Relaxed surfaces of Pd6S (P-3m1)

Miller indices refer to the conventional cell with roughly a = 5.6 Å, c = 8.3 Å. A slab's termination, or an adsorbate's site, needn't be the most stable one. Unless it was free, the lattice is the bulk crystal's, which may come from another functional.

A (0001) slab (24 Pd and 4 S atoms), relaxed in r2SCAN:
28
Lattice="5.5946 0 0 -2.7973 4.8451 0 0 0 30.1737" pbc="T T F"
S 2.797 1.615 7.182
Pd 1.359 0.784 8.662
Pd 4.236 0.784 8.662
Pd 0 3.23 8.681
Pd 2.797 3.276 8.662
Pd 0 0 10.939
Pd 2.797 0.003 10.931
Pd 1.401 2.421 10.931
Pd 4.193 2.421 10.931
Pd 0 1.576 13.205
Pd 2.797 1.615 13.238
Pd -1.433 4.057 13.205
Pd 1.433 4.057 13.205
S 0 3.23 14.71
S 2.797 1.615 15.464
Pd 0 3.23 16.936
Pd 1.365 0.788 16.969
Pd 4.23 0.788 16.969
Pd 2.797 3.27 16.969
Pd 0 0 19.235
Pd -1.396 2.424 19.243
Pd 1.396 2.424 19.243
Pd 0 4.842 19.243
Pd 0 1.569 21.512
Pd 2.797 1.615 21.493
Pd -1.439 4.061 21.512
Pd 1.439 4.061 21.512
S 0 3.23 22.991

A (10-10) slab (72 Pd and 12 S atoms), relaxed in r2SCAN with the first 32 atoms held:
84
Lattice="5.5946 0 0 0 16.6854 0 0 0 28.8153" pbc="T T F"
Pd 1.399 4.171 11.985
Pd 4.196 4.171 11.985
Pd 1.399 12.514 11.985
Pd 4.196 12.514 11.985
S 2.797 0.396 12.793
Pd 0 6.442 12.832
Pd 2.797 6.514 12.793
S 2.797 8.739 12.793
Pd 0 14.785 12.832
Pd 2.797 14.857 12.793
Pd 1.364 1.901 13.62
Pd 4.23 1.901 13.62
Pd 1.364 10.243 13.62
Pd 4.23 10.243 13.62
Pd 0 4.171 14.408
Pd 2.797 4.171 14.408
Pd 0 12.514 14.408
Pd 2.797 12.514 14.408
Pd 1.364 6.442 15.195
Pd 4.23 6.442 15.195
Pd 1.364 14.785 15.195
Pd 4.23 14.785 15.195
Pd 2.797 1.828 16.023
Pd 0 1.901 15.983
S 2.797 7.947 16.023
Pd 0 10.243 15.983
Pd 2.797 10.171 16.023
S 2.797 16.29 16.023
Pd 1.399 4.171 16.83
Pd 4.196 4.171 16.83
Pd 1.399 12.514 16.83
Pd 4.196 12.514 16.83
S 0 1.391 7.045
S 0 9.592 7.144
Pd 1.43 5.34 7.736
Pd 4.164 5.34 7.736
Pd 0 7.612 8.117
Pd 2.797 7.711 8.25
Pd 1.458 2.438 8.37
Pd 4.137 2.438 8.37
Pd 1.445 10.114 8.761
Pd 4.149 10.114 8.761
Pd 0 16.656 8.811
Pd 2.797 0.086 9.05
Pd 0 12.386 9.573
Pd 2.797 12.4 9.575
Pd 0 4.274 9.734
Pd 2.797 4.292 9.776
Pd 1.433 6.599 10.303
Pd 4.162 6.599 10.303
Pd 1.443 14.688 10.272
Pd 4.151 14.688 10.272
Pd 2.797 1.84 11.033
Pd 0 1.816 11.087
Pd 2.797 10.262 11.132
S 0 16.238 11.076
Pd 0 10.18 11.167
S 0 7.992 11.261
Pd 0 6.506 17.649
S 0 8.693 17.554
S 0 0.447 17.739
Pd 2.797 6.423 17.683
Pd 0 14.869 17.728
Pd 2.797 14.845 17.783
Pd 1.443 1.998 18.543
Pd 4.151 1.998 18.543
Pd 1.433 10.087 18.512
Pd 4.162 10.087 18.512
Pd 2.797 12.393 19.039
Pd 0 12.411 19.081
Pd 0 4.299 19.242
Pd 2.797 4.285 19.24
Pd 2.797 16.599 19.765
Pd 0 0.029 20.004
Pd 1.445 6.571 20.054
Pd 4.149 6.571 20.054
Pd 1.458 14.248 20.445
Pd 4.137 14.248 20.445
Pd 2.797 8.975 20.566
Pd 0 9.073 20.699
Pd 1.43 11.345 21.079
Pd 4.164 11.345 21.079
S 0 7.093 21.672
S 0 15.294 21.771

A (02-21) slab (60 Pd and 10 S atoms), relaxed in r2SCAN:
70
Lattice="5.5946 0 0 -2.7973 17.3746 0 0 0 24.582" pbc="T T F"
S 0 1.127 6.79
Pd 2.797 11.875 7.326
S 0 8.982 7.607
Pd 1.426 7.202 7.69
Pd 4.169 7.202 7.69
Pd 0 11.27 7.669
Pd -1.365 14.188 7.703
Pd 1.365 14.188 7.703
Pd 0 16.586 7.749
Pd 2.797 16.522 7.756
Pd 0 4.765 7.873
Pd 2.797 4.825 7.873
Pd 1.435 2.176 8.169
Pd 4.159 2.176 8.169
S 2.797 10.662 9.166
Pd 0 8.364 9.814
Pd 2.797 8.489 9.785
Pd -1.377 12.319 9.763
Pd 1.377 12.319 9.763
Pd 0 14.816 9.978
Pd 2.797 14.787 9.999
Pd -1.344 17.248 10.034
Pd 1.344 17.248 10.034
Pd 2.797 3.516 10.111
Pd 1.403 5.932 10.068
Pd 4.191 5.932 10.068
Pd 0 3.534 10.227
S 0 1.396 10.666
Pd 0 13.056 11.984
Pd -1.362 9.071 12.094
Pd 1.362 9.071 12.094
Pd 2.797 12.957 12.129
S 2.797 2.656 12.164
Pd 0 6.708 12.291
Pd 2.797 6.708 12.291
Pd -1.399 15.395 12.291
Pd 1.399 15.395 12.291
S 2.797 10.76 12.418
Pd 2.797 0.459 12.453
Pd 1.362 4.346 12.488
Pd 4.232 4.346 12.488
Pd 0 0.36 12.598
S 0 12.02 13.916
Pd 0 9.883 14.355
Pd 1.403 7.484 14.514
Pd 4.191 7.484 14.514
Pd 2.797 9.901 14.471
Pd -1.454 13.543 14.548
Pd 1.454 13.543 14.548
Pd 0 16.004 14.583
Pd 2.797 15.975 14.604
Pd 1.377 1.097 14.819
Pd 4.217 1.097 14.819
Pd 2.797 4.927 14.798
Pd 0 5.053 14.768
S 2.797 2.754 15.416
Pd -1.435 11.24 16.413
Pd 1.435 11.24 16.413
Pd 2.797 8.591 16.709
Pd 0 8.651 16.71
Pd 2.797 14.205 16.833
Pd 0 14.269 16.826
Pd 0 2.147 16.913
Pd 1.426 6.214 16.892
Pd 4.169 6.214 16.892
Pd -1.433 16.602 16.879
Pd 1.433 16.602 16.879
S 0 4.434 16.975
Pd 2.797 1.542 17.256
S 0 12.289 17.792

A (21-32) slab (84 Pd and 14 S atoms), relaxed in r2SCAN with the first 38 atoms held:
98
Lattice="10.0449 0 0 -3.8129 13.4262 0 0 0 26.0176" pbc="T T F"
Pd 7.051 5.484 10.882
Pd 3.155 6.695 10.949
S 5.903 8.916 10.932
Pd 6.211 13.407 11.006
Pd -0.348 4.824 11.332
Pd 2.768 11.537 11.332
S 3.445 0.732 11.732
Pd 6.193 2.954 11.715
Pd -0.676 9.668 11.658
Pd 2.297 4.165 11.782
Pd 5.451 10.917 11.823
Pd 8.917 2.272 12.17
Pd 1.989 8.985 12.17
Pd -1.474 7.052 12.517
Pd 5.493 0.379 12.558
Pd 1.597 1.59 12.626
S 4.345 3.811 12.609
Pd 4.653 8.302 12.682
Pd 1.21 6.432 13.009
Pd 4.326 13.145 13.009
Pd 7.811 4.563 13.335
S -1.926 9.054 13.409
Pd 0.822 11.275 13.392
Pd 3.893 5.812 13.5
Pd -3.074 12.486 13.459
Pd 0.431 3.88 13.847
Pd 3.547 10.593 13.847
Pd 7.013 1.947 14.194
Pd 0.122 8.7 14.235
Pd 6.271 9.911 14.303
S -1.026 12.132 14.286
Pd 3.095 3.197 14.359
Pd -0.348 1.327 14.686
Pd 2.768 8.04 14.686
Pd 2.44 12.884 15.012
S 6.561 3.949 15.085
Pd -0.736 6.17 15.068
Pd 5.413 7.381 15.136
Pd 7.439 4.082 7.396
S 1.23 1.682 7.51
S 0.698 6.319 7.601
Pd 0.074 3.61 7.747
Pd 3.223 10.22 7.834
Pd 6.597 1.595 8.149
Pd -0.366 8.344 8.127
S -3.241 11.61 8.244
Pd 6.341 6.585 8.314
Pd 9.291 1.078 8.502
Pd 2.309 7.741 8.469
Pd 2.87 2.762 8.633
Pd 5.963 9.437 8.575
Pd -1.128 5.805 8.868
Pd 2.113 12.458 8.873
Pd -1.944 13.414 9.043
Pd 5.343 3.779 9.15
Pd -1.497 10.586 9.195
Pd 4.801 11.931 9.243
Pd 1.66 5.145 9.327
Pd 1.16 10.004 9.656
Pd 8.13 3.221 9.775
Pd 4.659 1.275 9.933
S 4.963 5.834 9.872
Pd -2.245 8.07 10.102
Pd 3.782 9.244 10.203
Pd 0.771 2.549 10.26
Pd 7.396 0.661 10.534
Pd 0.487 7.373 10.559
Pd 0.013 12.173 10.774
Pd 2.364 0.679 15.248
Pd 1.952 5.472 15.469
Pd 5.069 12.213 15.498
Pd 4.864 1.703 15.683
Pd 1.613 10.31 15.772
Pd 8.647 3.631 15.866
Pd 4.637 4.717 15.927
S 7.456 7.055 16.043
Pd -2.173 11.54 16.125
Pd 1.198 2.942 16.306
Pd 4.349 9.615 16.346
Pd 0.985 7.656 16.625
Pd 7.619 0.93 16.89
Pd 7.017 9.066 16.872
Pd 0.404 12.627 16.97
Pd 0.357 0.459 17.17
Pd 3.58 7.037 17.15
Pd 6.46 3.379 17.516
Pd 3.172 11.786 17.516
Pd 0.09 5.258 17.615
Pd 6.177 6.151 17.613
Pd -0.479 9.775 17.619
Pd 3.146 1.745 17.726
S 5.457 1.275 17.827
Pd 2.78 4.465 17.807
Pd 5.864 11.32 17.846
Pd -0.744 2.709 18.21
Pd 2.395 9.253 18.197
S -0.375 7.411 18.353
S 1.189 11.128 18.509

A (01-11) slab (72 Pd and 12 S atoms), relaxed in r2SCAN:
84
Lattice="5.5946 0 0 0 19.2951 0 0 0 26.8493" pbc="T T F"
S 2.797 18.392 7.215
S 0 8.666 7.265
Pd 2.797 2.9 7.407
Pd 0 2.952 7.403
Pd 1.354 0.453 8.252
Pd 4.24 0.453 8.252
Pd 1.428 9.902 8.554
Pd 4.167 9.902 8.554
Pd 0 7.008 8.724
Pd 2.797 7.224 8.679
Pd 0 16.953 8.749
Pd 2.797 16.861 8.791
Pd 1.415 4.693 9.081
Pd 4.179 4.693 9.081
Pd 1.377 14.624 9.346
Pd 4.218 14.624 9.346
Pd 2.797 12.129 9.556
Pd 0 12.208 9.738
Pd 0 2.228 9.796
Pd 2.797 2.284 9.894
S 0 10.082 10.572
Pd 1.43 8.334 10.828
Pd 4.165 8.334 10.828
Pd 1.344 18.129 10.789
Pd 4.25 18.129 10.789
S 2.797 0.453 11.088
Pd 2.797 5.986 11.141
Pd 0 5.977 11.236
Pd 0 15.76 11.442
Pd 2.797 15.772 11.441
S 2.797 11.683 11.742
Pd 1.423 3.692 11.777
Pd 4.171 3.692 11.777
Pd 1.364 13.386 11.843
Pd 4.23 13.386 11.843
S 0 1.971 11.989
Pd 2.797 9.743 12.838
Pd 0 9.7 12.867
Pd 0 19.261 12.972
Pd 2.797 19.157 13.181
Pd 1.386 7.286 13.334
Pd 4.208 7.286 13.334
Pd 1.386 16.875 13.515
Pd 4.208 16.875 13.515
Pd 2.797 5.005 13.668
Pd 0 4.9 13.877
Pd 2.797 14.419 14.011
Pd 0 14.461 13.983
S 0 2.896 14.861
Pd 1.364 10.775 15.006
Pd 4.23 10.775 15.006
Pd 1.423 1.175 15.073
Pd 4.171 1.175 15.073
S 2.797 12.479 15.107
Pd 0 8.402 15.408
Pd 2.797 8.39 15.408
Pd 0 18.185 15.613
Pd 2.797 18.176 15.709
S 2.797 4.414 15.761
Pd 1.43 15.828 16.021
Pd 4.165 15.828 16.021
Pd 1.344 6.033 16.061
Pd 4.25 6.033 16.061
S 0 14.08 16.277
Pd 2.797 2.582 16.955
Pd 0 2.639 17.053
Pd 0 11.953 17.111
Pd 2.797 12.033 17.293
Pd 1.377 9.537 17.503
Pd 4.218 9.537 17.503
Pd 1.415 0.174 17.768
Pd 4.179 0.174 17.768
Pd 0 7.209 18.1
Pd 2.797 7.301 18.058
Pd 0 17.154 18.126
Pd 2.797 16.938 18.17
Pd 1.428 14.26 18.295
Pd 4.167 14.26 18.295
Pd 1.354 4.413 18.597
Pd 4.24 4.413 18.597
Pd 0 1.914 19.446
Pd 2.797 1.966 19.443
S 2.797 5.77 19.634
S 0 15.495 19.584

A (12-32) slab (84 Pd and 14 S atoms), relaxed in r2SCAN with the first 48 atoms held:
98
Lattice="10.0449 0 0 3.8129 13.4262 0 0 0 28.1732" pbc="T T F"
Pd 11.624 6.59 11.394
Pd 8.448 13.246 11.395
Pd 6.58 1.889 11.571
Pd 3.464 8.602 11.571
Pd 8.526 3.958 11.747
Pd 5.35 10.614 11.749
Pd 3.897 2.406 12.17
Pd 10.864 9.079 12.212
S 6.6 12.389 12.289
Pd 5.801 4.441 12.41
Pd 12.73 11.154 12.41
S 8.816 9.92 12.53
Pd 7.706 6.477 12.649
Pd 4.552 13.229 12.608
Pd 3.077 4.925 13.072
Pd 10.066 11.695 13.07
Pd 8.138 0.281 13.248
Pd 5.022 6.994 13.248
Pd 10.024 2.293 13.426
Pd 6.968 9.063 13.424
Pd 2.339 7.511 13.847
Pd 5.493 0.758 13.888
S 1.229 4.067 13.966
Pd 7.359 2.833 14.087
Pd 4.243 9.546 14.087
S 3.445 1.599 14.207
Pd 9.226 4.908 14.285
Pd 6.148 11.582 14.326
Pd 4.695 3.373 14.747
Pd 11.564 10.03 14.749
Pd 6.58 5.386 14.925
Pd 3.464 12.099 14.925
Pd 1.597 0.741 15.101
Pd 8.466 7.398 15.103
Pd 10.826 12.616 15.524
Pd 3.935 5.863 15.565
S 9.716 9.172 15.643
Pd 8.917 1.225 15.763
Pd 5.801 7.938 15.763
S 11.932 6.704 15.884
Pd 10.822 3.261 16.003
Pd 7.668 10.013 15.962
Pd 6.193 1.709 16.426
Pd 3.137 8.478 16.424
Pd 8.138 3.778 16.602
Pd 5.022 10.491 16.602
Pd 10.084 5.846 16.778
Pd 6.908 12.503 16.78
S 8.905 2.213 7.448
Pd 0.734 0.791 8.044
Pd 10.248 11.875 8.442
Pd 8.122 0.419 8.53
S 5.491 12.241 8.56
Pd 2.983 2.176 8.824
Pd 7.699 12.396 8.83
Pd 10.287 3.223 8.928
Pd 9.257 5.711 9.106
Pd 5.549 1.053 9.17
Pd 7.528 3.055 9.194
Pd 2.592 7.696 9.215
Pd 2.43 4.769 9.446
Pd 10.022 8.221 9.834
Pd 11.902 10.228 9.9
Pd 4.886 3.545 9.989
Pd 3.725 12.116 9.982
Pd 6.73 5.488 10.095
Pd 2.135 0.339 10.438
S 8.052 7.289 10.42
Pd 9.141 10.711 10.478
S 10.492 4.734 10.698
Pd 4.221 6.085 10.808
Pd 11.15 12.764 10.806
Pd 9.257 1.326 10.897
Pd 6.046 8.125 10.945
Pd 1.519 2.833 11.304
Pd 5.485 4.293 17.219
Pd 12.516 10.974 17.222
S 4.266 0.918 17.385
Pd 7.388 6.368 17.415
Pd 4.331 13.056 17.365
Pd 2.241 1.804 17.599
Pd 9.234 8.363 17.698
Pd 2.493 4.661 17.844
S 10.516 11.836 17.755
Pd 8.059 0.174 18.073
Pd 4.731 6.841 18.095
Pd 9.77 2.198 18.216
Pd 6.533 8.889 18.199
Pd 8.553 10.898 18.274
Pd 7.156 2.578 18.948
Pd 5.509 0.05 19.003
Pd 4.368 2.538 19.012
Pd 9.067 4.645 18.957
S 2.815 6.537 19.226
Pd 10.667 6.664 19.235
Pd 6.594 5.246 19.609
Pd 3.982 4.886 20.178
S 5.786 3.416 20.636

A (01-11) slab (36 Pd and 6 S atoms), relaxed in r2SCAN with the first 14 atoms held:
42
Lattice="5.5946 0 0 -2.7973 9.6476 0 0 0 25.7323" pbc="T T F"
Pd 0 0.041 11.33
Pd 0 9.646 11.4
Pd -1.399 7.257 11.808
Pd 1.399 7.257 11.808
Pd 2.797 4.868 12.216
Pd 0 4.825 12.286
Pd 1.433 1.185 13.444
Pd 4.162 1.185 13.444
S 0 2.902 13.403
Pd 0 8.474 13.903
Pd 2.797 8.474 13.903
S 2.797 4.398 14.403
Pd -1.364 6.115 14.362
Pd 1.364 6.115 14.362
Pd 0 6.983 7.303
Pd 2.797 6.981 7.271
Pd 1.421 4.751 7.711
Pd 4.174 4.751 7.711
Pd 0 2.45 8.013
Pd 2.797 2.415 8.242
S 2.797 0.365 9.116
Pd -1.451 8.34 9.213
Pd 1.451 8.34 9.213
Pd 0 5.985 9.805
Pd 2.797 5.982 9.798
S 0 1.904 10.157
Pd 1.43 3.594 10.274
Pd 4.165 3.594 10.274
Pd 2.797 2.459 15.427
Pd 0 2.463 15.571
Pd 1.417 0.036 15.941
Pd 4.178 0.036 15.941
Pd 0 7.001 16.648
Pd 2.797 7.312 16.592
Pd 1.357 4.398 16.86
Pd 4.237 4.398 16.86
Pd 2.797 1.644 17.895
Pd 0 1.587 17.962
S 2.797 5.624 18.041
Pd -1.442 8.975 18.469
Pd 1.442 8.975 18.469
S 0 7.356 18.87

A (21-32) slab (84 Pd and 14 S atoms), relaxed in r2SCAN with the first 42 atoms held:
98
Lattice="10.0449 0 0 -3.8129 13.4262 0 0 0 27.368" pbc="T T F"
Pd 8.917 2.272 11.332
Pd 1.989 8.985 11.332
Pd 5.493 0.379 11.72
Pd -1.474 7.052 11.679
Pd 1.597 1.59 11.788
S 4.345 3.811 11.771
Pd 4.653 8.302 11.844
Pd 1.21 6.432 12.17
Pd 4.326 13.145 12.17
Pd 7.811 4.563 12.497
S -1.926 9.054 12.57
Pd 0.822 11.275 12.553
Pd -3.074 12.486 12.621
Pd 3.893 5.812 12.662
Pd 0.431 3.88 13.009
Pd 3.547 10.593 13.009
Pd 7.013 1.947 13.356
Pd 0.122 8.7 13.397
S -1.026 12.132 13.447
Pd 3.095 3.197 13.521
Pd 6.271 9.911 13.464
Pd -0.348 1.327 13.847
Pd 2.768 8.04 13.847
S 6.561 3.949 14.247
Pd -0.736 6.17 14.23
Pd 2.44 12.884 14.174
Pd 2.335 0.707 14.339
Pd 5.413 7.381 14.298
Pd 1.989 5.488 14.686
Pd 5.105 12.201 14.686
Pd 1.642 10.269 15.033
Pd 8.609 3.595 15.074
Pd 4.713 4.806 15.141
S 7.461 7.027 15.124
Pd -2.276 11.518 15.198
Pd 1.21 2.935 15.524
Pd 4.326 9.649 15.524
Pd 7.751 1.065 15.907
Pd 0.882 7.779 15.85
S 1.19 12.27 15.924
Pd 3.855 2.276 15.974
Pd 7.009 9.028 16.015
Pd 6.346 1.795 7.529
Pd 8.863 0.924 7.723
Pd 3.1 0.034 7.919
S 0.95 0.425 8.153
Pd 1.846 12.678 8.202
Pd 5.696 4.258 8.567
S 3.68 5.283 8.57
Pd 8.16 3.241 8.925
Pd 5.357 6.945 8.861
Pd 1.046 10.024 8.904
Pd 0.715 2.413 9.221
Pd 3.59 9.33 9.222
Pd 4.411 1.82 9.317
Pd 7.909 5.779 9.294
Pd -2.311 8.391 9.285
Pd 0.278 7.378 9.631
Pd 7.273 0.694 9.796
S 5.681 8.998 9.84
Pd 2.868 6.759 10.078
Pd -0.039 12.143 10.082
Pd 6.161 13.34 10.12
Pd 2.665 3.911 10.276
Pd -0.067 4.704 10.51
Pd 2.723 11.547 10.519
Pd 6.222 3.03 10.908
Pd -0.678 9.7 10.859
S 3.423 0.715 10.951
Pd 5.403 10.92 10.954
Pd 6.063 5.94 11.201
Pd 0.406 0.402 16.291
Pd 3.632 7.067 16.358
Pd -0.529 10.157 16.518
Pd -0.688 13.1 16.734
Pd 0.103 5.149 16.767
Pd 6.202 6.34 16.852
S 5.929 1.935 17.02
Pd 3.129 11.902 17.032
Pd 2.764 4.541 17.136
Pd 5.783 11.297 17.136
Pd -0.655 2.691 17.548
Pd 2.712 9.233 17.62
Pd 5.289 3.966 17.694
S -0.043 7.079 17.88
Pd 2.042 2.047 17.996
Pd 5.326 8.742 18.047
Pd -2.112 7.706 18.27
Pd 8.654 0.115 18.361
Pd 4.542 1.072 18.534
Pd 2.041 6.737 18.459
Pd -2.279 10.324 18.505
Pd -2.53 12.901 18.743
Pd 0.261 9.147 18.825
Pd 7.098 2.238 18.869
S 1.999 10.843 19.01
Pd -0.03 11.846 18.995
S 0.244 1.47 19.268

A (11-21) slab (48 Pd and 8 S atoms), relaxed in r2SCAN with the first 24 atoms held:
56
Lattice="9.6902 0 0 4.8451 8.7992 0 0 0 25.5256" pbc="T T F"
Pd 6.421 5.218 10.514
Pd 11.305 5.287 10.537
S 8.075 6.645 10.992
Pd 2.423 2.621 11.118
Pd 7.268 2.621 11.118
S 11.305 7.396 11.244
Pd 8.115 0.024 11.723
Pd 8.075 8.754 11.7
Pd 4.057 4.785 11.808
Pd 8.902 4.763 11.873
Pd 4.845 2.176 12.444
Pd 9.69 2.176 12.444
Pd 5.633 8.389 13.016
Pd 10.478 8.367 13.081
Pd 11.266 4.329 13.166
Pd 6.46 4.398 13.189
S 3.23 5.756 13.645
Pd 2.423 1.732 13.77
Pd 7.268 1.732 13.77
S 6.46 6.507 13.896
Pd 8.115 7.934 14.375
Pd 12.92 7.865 14.352
Pd 4.057 3.874 14.525
Pd 8.902 3.895 14.46
Pd 9.714 3.997 7.36
Pd 10.459 1.521 7.823
Pd 11.275 6.101 7.958
S 12.925 7.591 8.032
Pd 6.489 6.228 8.097
S 6.617 8.409 8.303
Pd 7.289 3.457 8.528
Pd 2.468 3.587 8.557
Pd 8.108 0.77 9.064
Pd 3.314 1.011 9.099
Pd 4.062 5.798 9.144
Pd 8.9 5.679 9.163
Pd 4.864 3.126 9.762
Pd 9.69 3.025 9.882
Pd 0.847 0.276 10.33
Pd 5.672 0.51 10.308
Pd 10.421 6.287 14.764
Pd 4.838 1.283 14.994
Pd 9.693 1.234 15.091
Pd 5.748 7.5 15.766
Pd 6.35 3.315 15.937
Pd 11.206 3.492 15.914
Pd 3.679 5.948 16.213
Pd 7.228 0.603 16.316
Pd 2.416 0.887 16.353
S 8.023 4.709 16.444
Pd 8.437 6.871 16.746
Pd 8.848 2.747 17.059
Pd 3.876 3.069 17.137
Pd 11.085 6.936 17.247
Pd 4.793 0.393 17.445
S 12.009 4.8 17.583
